Relaxed structures from a DFT study of Mn at the coincidence interface of Mo(110) with bcc Ta(110)

They can include metastable forms and reference structures, such as a clean host or a free molecule. Learned potentials proposed many of the starting structures, and made any amorphous part.

A slab (MnMo54Ta32, net moment 1.9 μB), relaxed in r2SCAN with the first 17 atoms held:
87
Lattice="8.1857 0 0 -2.7286 7.7175 0 0 0 35.09" pbc="T T F"
Ta 0.708 0.125 13.314
Ta 3.364 1.287 13.292
Ta 6.138 2.074 13.314
Ta 0.764 3.126 13.301
Ta 3.575 4.18 13.314
Ta 6.35 4.964 13.292
Ta 0.819 6.128 13.314
Ta 3.491 6.987 13.344
Mo 4.412 0.63 15.666
Mo 1.676 0.697 15.743
Mo 7.089 0.718 15.71
Mo 3.439 3.192 15.743
Mo 6.141 3.328 15.743
Mo -0.281 5.822 15.743
Mo 2.494 5.797 15.71
Mo 5.173 5.881 15.666
Mo 0.693 3.268 15.888
Ta 4.87 0.215 6.508
Ta 7.596 1.195 6.509
Ta 2.14 2.146 6.512
Ta 4.862 3.117 6.508
Ta -0.603 4.087 6.508
Ta 2.13 5.037 6.511
Ta 4.852 6.017 6.505
Ta -0.597 6.976 6.507
Ta 0.761 0.216 8.708
Ta 3.49 1.193 8.712
Ta 6.221 2.143 8.707
Ta 0.769 3.117 8.717
Ta 3.501 4.09 8.711
Ta 6.233 5.041 8.707
Ta 0.776 6.018 8.709
Ta 3.498 6.975 8.706
Ta 4.849 0.234 11.01
Ta 7.581 1.181 11.013
Ta 2.122 2.16 11.03
Ta 4.867 3.118 11.015
Ta -0.585 4.075 11.019
Ta 2.135 5.059 11.021
Ta 4.873 6.005 11.006
Ta -0.598 6.973 11.014
Mo 2.56 1.95 17.948
Mo 3.432 7.12 17.945
Mo -0.209 1.979 17.965
Mo 5.265 1.974 17.958
Mo 1.61 4.55 17.957
Mo -1.162 4.579 17.957
Mo 4.327 4.555 17.971
Mo -2.037 7.135 17.965
Mo 0.711 7.109 17.964
Mo 1.607 0.685 20.17
Mo 4.339 0.691 20.18
Mo 7.067 0.692 20.184
Mo 0.707 3.259 20.176
Mo 3.433 3.268 20.169
Mo 6.156 3.263 20.178
Mo -0.206 5.837 20.174
Mo 2.522 5.836 20.185
Mo 5.244 5.84 20.186
Mo -0.212 1.982 22.404
Mo 2.526 1.981 22.424
Mo 5.256 1.976 22.412
Mo -1.114 4.552 22.41
Mo 1.607 4.558 22.414
Mo 4.341 4.551 22.408
Mo -2.025 7.124 22.402
Mo 0.708 7.124 22.403
Mo 3.43 7.126 22.409
Mo 1.632 0.722 24.596
Mo 3.413 3.237 24.626
Mo 6.149 3.254 24.647
Mo 2.513 5.82 24.647
Mo 5.244 5.833 24.611
Mo 4.364 0.673 24.66
Mo 7.096 0.688 24.662
Mo 0.676 3.281 24.66
Mo -0.223 5.861 24.662
Mo 2.519 1.972 26.717
Mn -1.962 7.215 26.738
Mo -0.238 2.015 26.781
Mo 5.283 1.95 26.799
Mo 4.326 4.526 26.784
Mo 1.576 4.575 26.795
Mo 0.742 7.107 26.784
Mo -1.144 4.571 26.863
Mo 3.458 7.108 26.866
Mo 5.313 5.954 28.459

A slab (MnMo55Ta32, net moment 4.2 μB), relaxed in r2SCAN with the first 17 atoms held:
88
Lattice="8.1857 0 0 -2.7286 7.7175 0 0 0 35.09" pbc="T T F"
Ta 0.708 0.125 13.314
Ta 3.364 1.287 13.292
Ta 6.138 2.074 13.314
Ta 0.764 3.126 13.301
Ta 3.575 4.18 13.314
Ta 6.35 4.964 13.292
Ta 0.819 6.128 13.314
Ta 3.491 6.987 13.344
Mo 4.412 0.63 15.666
Mo 1.676 0.697 15.743
Mo 7.089 0.718 15.71
Mo 3.439 3.192 15.743
Mo 6.141 3.328 15.743
Mo -0.281 5.822 15.743
Mo 2.494 5.797 15.71
Mo 5.173 5.881 15.666
Mo 0.693 3.268 15.888
Ta 4.871 0.215 6.508
Ta 7.596 1.195 6.509
Ta 2.141 2.146 6.512
Ta 4.862 3.117 6.508
Ta -0.602 4.088 6.508
Ta 2.13 5.037 6.511
Ta 4.853 6.017 6.506
Ta -0.597 6.976 6.507
Ta 0.762 0.216 8.709
Ta 3.49 1.193 8.712
Ta 6.222 2.143 8.707
Ta 0.769 3.117 8.717
Ta 3.501 4.09 8.711
Ta 6.233 5.041 8.708
Ta 0.777 6.018 8.71
Ta 3.498 6.976 8.706
Ta 4.85 0.234 11.01
Ta 7.581 1.182 11.013
Ta 2.122 2.161 11.031
Ta 4.866 3.119 11.015
Ta -0.585 4.075 11.019
Ta 2.135 5.059 11.021
Ta 4.873 6.005 11.006
Ta -0.598 6.973 11.014
Mo 2.558 1.948 17.948
Mo 3.43 7.121 17.945
Mo -0.209 1.978 17.962
Mo 5.263 1.974 17.959
Mo 1.609 4.548 17.959
Mo -1.163 4.579 17.957
Mo 4.325 4.555 17.971
Mo -2.037 7.133 17.966
Mo 0.71 7.108 17.963
Mo 1.605 0.686 20.17
Mo 4.339 0.69 20.182
Mo 7.066 0.691 20.183
Mo 0.707 3.261 20.176
Mo 3.433 3.269 20.171
Mo 6.157 3.26 20.175
Mo -0.208 5.838 20.174
Mo 2.52 5.836 20.184
Mo 5.242 5.839 20.183
Mo -0.215 1.98 22.41
Mo 2.522 1.976 22.429
Mo 5.247 1.975 22.407
Mo 4.337 4.544 22.403
Mo -1.12 4.553 22.409
Mo 1.606 4.555 22.406
Mo -2.026 7.125 22.401
Mo 0.704 7.121 22.403
Mo 3.429 7.122 22.411
Mo 1.63 0.704 24.626
Mo 7.079 0.708 24.638
Mo 3.418 3.246 24.632
Mo 0.678 3.265 24.638
Mo -0.21 5.85 24.642
Mo 2.518 5.828 24.638
Mo 5.247 5.831 24.628
Mo 4.355 0.685 24.653
Mo 6.14 3.261 24.651
Mo 2.529 1.968 26.745
Mo -0.228 1.998 26.777
Mo 5.266 1.963 26.804
Mo 1.558 4.527 26.781
Mo -2.028 7.121 26.81
Mo 0.746 7.09 26.843
Mo -1.136 4.548 26.888
Mo 4.346 4.558 26.869
Mo 3.441 7.152 26.865
Mo 5.362 5.839 28.65
Mn 2.544 5.725 28.888
